Relaxed structures: Ti4MoC4N

One point defect at a time was put into Ti4MoC4N: Ti-on-Mo antisite; N interstitial; H interstitial. The perfect cell has 40 atoms. Its lattice was held, and the atoms relaxed.

Ti4MoC4N (R-3m), relaxed in r2SCAN:
{"group": "R-3m", "cell": {"a": 3.045, "c": 37.418}, "sites": [["C", "6c", 0, 0, 0.1009], ["C", "6c", 0, 0, 0.2994], ["Mo", "3a", 0, 0, 0], ["N", "3b", 0, 0, 0.5], ["Ti", "6c", 0, 0, 0.1999], ["Ti", "6c", 0, 0, 0.4005]]}

Ti4MoC4N (R-3m), relaxed in PBEsol:
{"group": "R-3m", "cell": {"a": 3.023, "c": 37.154}, "sites": [["C", "6c", 0, 0, 0.1009], ["C", "6c", 0, 0, 0.2994], ["Mo", "3a", 0, 0, 0], ["N", "3b", 0, 0, 0.5], ["Ti", "6c", 0, 0, 0.1997], ["Ti", "6c", 0, 0, 0.4007]]}

Ti4MoC4N (R-3m), relaxed in r2SCAN+D3(BJ)+SOC:
{"group": "R-3m", "cell": {"a": 3.033, "c": 37.263}, "sites": [["C", "6c", 0, 0, 0.1009], ["C", "6c", 0, 0, 0.2994], ["Mo", "3a", 0, 0, 0], ["N", "3b", 0, 0, 0.5], ["Ti", "6c", 0, 0, 0.1999], ["Ti", "6c", 0, 0, 0.4006]]}

A neutral Ti-on-Mo antisite in Ti4MoC4N (R-3m), 40-atom cell, relaxed in r2SCAN:
{"group": "R-3m", "cell": {"a": 6.09, "c": 37.418}, "sites": [["C", "6c", 0, 0, 0.1011], ["C", "6c", 0, 0, 0.2995], ["C", "18h", 0.0005, 0.5003, 0.1009], ["C", "18h", 0.0013, 0.5007, 0.7002], ["Mo", "9e", 0, 0.5, 0], ["N", "3b", 0, 0, 0.5], ["N", "9d", 0, 0.5, 0.5], ["Ti", "3a", 0, 0, 0], ["Ti", "6c", 0, 0, 0.2003], ["Ti", "6c", 0, 0, 0.4006], ["Ti", "18h", 0.0002, 0.5001, 0.7999], ["Ti", "18h", 0.0007, 0.5004, 0.5999]]}

A neutral Ti-on-Mo antisite in Ti4MoC4N (R-3m), 40-atom cell, relaxed in PBEsol:
{"group": "R-3m", "cell": {"a": 6.046, "c": 37.154}, "sites": [["C", "6c", 0, 0, 0.1009], ["C", "6c", 0, 0, 0.2995], ["C", "18h", 0.0004, 0.5002, 0.1008], ["C", "18h", 0.0013, 0.5007, 0.7002], ["Mo", "9e", 0, 0.5, 0], ["N", "3b", 0, 0, 0.5], ["N", "9d", 0, 0.5, 0.5], ["Ti", "3a", 0, 0, 0], ["Ti", "6c", 0, 0, 0.2001], ["Ti", "6c", 0, 0, 0.4007], ["Ti", "18h", 0.0001, 0.5001, 0.8001], ["Ti", "18h", 0.0007, 0.5003, 0.5997]]}

A neutral N interstitial in Ti4MoC4N (R-3m), 40-atom cell, relaxed in r2SCAN:
41
Lattice="-3.0451 -5.2743 0 -3.0451 5.2743 0 -3.0451 1.7581 -12.4727" pbc="T T T"
N -5.844 5.417 -11.887
C -6.15 -0.02 -11.213
C -7.661 2.595 -11.213
C -4.605 2.615 -11.216
C -6.402 5.095 -10.808
Ti -6.209 -1.827 -9.99
Ti -7.689 0.835 -9.893
Ti -4.758 0.837 -9.81
Ti -6.222 3.372 -9.81
C -3.138 1.706 -8.678
C -4.659 4.341 -8.678
C -4.673 -0.94 -8.637
C -6.224 1.681 -8.633
Ti -4.678 -2.684 -7.46
Ti -6.186 -0.072 -7.46
Ti -3.129 -0.048 -7.463
Ti -4.644 2.593 -7.466
N -3.102 -1.79 -6.231
N -4.623 0.846 -6.231
N -1.585 0.843 -6.235
N -3.107 3.48 -6.233
Ti -4.601 -0.898 -5.016
Ti -6.12 1.741 -5.029
Ti -3.077 1.748 -5.019
Ti -4.592 4.373 -5.019
C -4.589 -2.643 -3.834
C -6.106 -0.016 -3.834
C -3.054 -0.005 -3.827
C -4.569 2.637 -3.836
Ti -3.037 -1.743 -2.588
Ti -4.55 0.878 -2.588
Ti -1.524 0.878 -2.598
Ti -3.048 3.514 -2.533
C -2.987 -3.483 -1.514
C -4.527 -0.855 -1.356
C -1.509 -0.858 -1.312
C -3.02 1.76 -1.312
Mo -2.995 -5.031 -0.194
Mo -4.333 -2.716 -0.194
Mo -1.637 -2.703 -0.098
Mo -2.978 0.039 -0.032

A neutral N interstitial in Ti4MoC4N (R-3m), 40-atom cell, relaxed in PBEsol:
41
Lattice="-3.0229 -5.2359 0 -3.0229 5.2359 0 -3.0229 1.7453 -12.3847" pbc="T T T"
N -5.812 5.371 -11.822
C -6.106 -0.019 -11.133
C -7.604 2.575 -11.133
C -4.571 2.597 -11.134
C -6.362 5.053 -10.733
Ti -6.156 -1.809 -9.912
Ti -7.639 0.825 -9.826
Ti -4.725 0.84 -9.736
Ti -6.169 3.342 -9.736
C -4.638 -0.933 -8.583
C -6.179 1.668 -8.57
C -3.114 1.695 -8.62
C -4.623 4.31 -8.62
Ti -4.64 -2.662 -7.4
Ti -6.137 -0.069 -7.4
Ti -3.102 -0.046 -7.403
Ti -4.607 2.576 -7.403
N -3.079 -1.776 -6.189
N -4.589 0.84 -6.189
N -1.573 0.837 -6.192
N -3.083 3.456 -6.189
Ti -4.566 -0.891 -4.988
Ti -6.075 1.728 -4.998
Ti -3.054 1.733 -4.991
Ti -4.56 4.342 -4.991
C -4.556 -2.623 -3.803
C -6.061 -0.016 -3.803
C -3.031 -0.005 -3.797
C -4.536 2.617 -3.804
Ti -3.015 -1.73 -2.574
Ti -4.517 0.872 -2.574
Ti -1.514 0.871 -2.582
Ti -3.025 3.489 -2.527
C -2.962 -3.456 -1.503
C -4.497 -0.851 -1.341
C -1.498 -0.852 -1.303
C -2.998 1.747 -1.303
Mo -2.978 -5 -0.195
Mo -4.308 -2.697 -0.195
Mo -1.613 -2.677 -0.093
Mo -2.969 0.031 -0.024

A neutral H interstitial in Ti4MoC4N (R-3m), 40-atom cell, relaxed in r2SCAN:
{"group": "R3m", "cell": {"a": 6.09, "c": 37.418}, "sites": [["C", "3a", 0, 0, 0.1054], ["C", "3a", 0, 0, 0.3005], ["C", "3a", 0, 0, 0.7011], ["C", "3a", 0, 0, 0.9032], ["C", "9b", 0.0002, 0.5001, 0.7054], ["C", "9b", 0.1667, 0.3335, 0.6375], ["C", "9b", 0.1672, 0.3345, 0.4386], ["C", "9b", 0.1673, 0.3345, 0.2365], ["H", "3a", 0, 0, 0.7312], ["Mo", "3a", 0, 0, 0.0035], ["Mo", "9b", 0.0274, 0.5137, 0.004], ["N", "3a", 0, 0, 0.5044], ["N", "9b", 0.1667, 0.3334, 0.8378], ["Ti", "3a", 0, 0, 0.2041], ["Ti", "3a", 0, 0, 0.4054], ["Ti", "3a", 0, 0, 0.6051], ["Ti", "3a", 0, 0, 0.8039], ["Ti", "9b", 0.0007, 0.5003, 0.2043], ["Ti", "9b", 0.167, 0.3341, 0.138], ["Ti", "9b", 0.1676, 0.3351, 0.9371], ["Ti", "9b", 0.1739, 0.3478, 0.7385]]}

A neutral H interstitial in Ti4MoC4N (R-3m), 40-atom cell, relaxed in PBEsol:
{"group": "R3m", "cell": {"a": 6.046, "c": 37.154}, "sites": [["C", "3a", 0, 0, 0.0933], ["C", "3a", 0, 0, 0.2886], ["C", "3a", 0, 0, 0.6893], ["C", "3a", 0, 0, 0.8911], ["C", "9b", 0.0002, 0.5001, 0.6931], ["C", "9b", 0.0005, 0.5002, 0.2919], ["C", "9b", 0.1672, 0.3345, 0.4262], ["C", "9b", 0.1673, 0.3345, 0.2244], ["H", "3a", 0, 0, 0.7204], ["Mo", "3a", 0, 0, 0.9917], ["Mo", "9b", 0.0235, 0.5117, 0.9917], ["N", "3a", 0, 0, 0.4922], ["N", "9b", 0.0002, 0.5001, 0.4922], ["Ti", "3a", 0, 0, 0.1917], ["Ti", "3a", 0, 0, 0.3931], ["Ti", "3a", 0, 0, 0.5923], ["Ti", "3a", 0, 0, 0.792], ["Ti", "9b", 0.0005, 0.5002, 0.1919], ["Ti", "9b", 0.1669, 0.3339, 0.1259], ["Ti", "9b", 0.1675, 0.3349, 0.9247], ["Ti", "9b", 0.1738, 0.3476, 0.7263]]}

A neutral H interstitial in Ti4MoC4N (R-3m), 40-atom cell, relaxed in r2SCAN+D3(BJ)+SOC:
{"group": "R3m", "cell": {"a": 6.066, "c": 37.263}, "sites": [["C", "3a", 0, 0, 0.0968], ["C", "3a", 0, 0, 0.2988], ["C", "3a", 0, 0, 0.6995], ["C", "3a", 0, 0, 0.8946], ["C", "9b", 0.0012, 0.5006, 0.8948], ["C", "9b", 0.0012, 0.5006, 0.0968], ["C", "9b", 0.1667, 0.3334, 0.0292], ["C", "9b", 0.1668, 0.3336, 0.6279], ["H", "3a", 0, 0, 0.2685], ["Mo", "3a", 0, 0, 0.9964], ["Mo", "9b", 0.1801, 0.3601, 0.3294], ["N", "3a", 0, 0, 0.4956], ["N", "9b", 0.1667, 0.3333, 0.8289], ["Ti", "3a", 0, 0, 0.196], ["Ti", "3a", 0, 0, 0.3951], ["Ti", "3a", 0, 0, 0.5946], ["Ti", "3a", 0, 0, 0.7959], ["Ti", "9b", 0.0007, 0.5004, 0.1953], ["Ti", "9b", 0.0016, 0.5008, 0.3963], ["Ti", "9b", 0.0142, 0.5071, 0.5949], ["Ti", "9b", 0.167, 0.334, 0.1291]]}
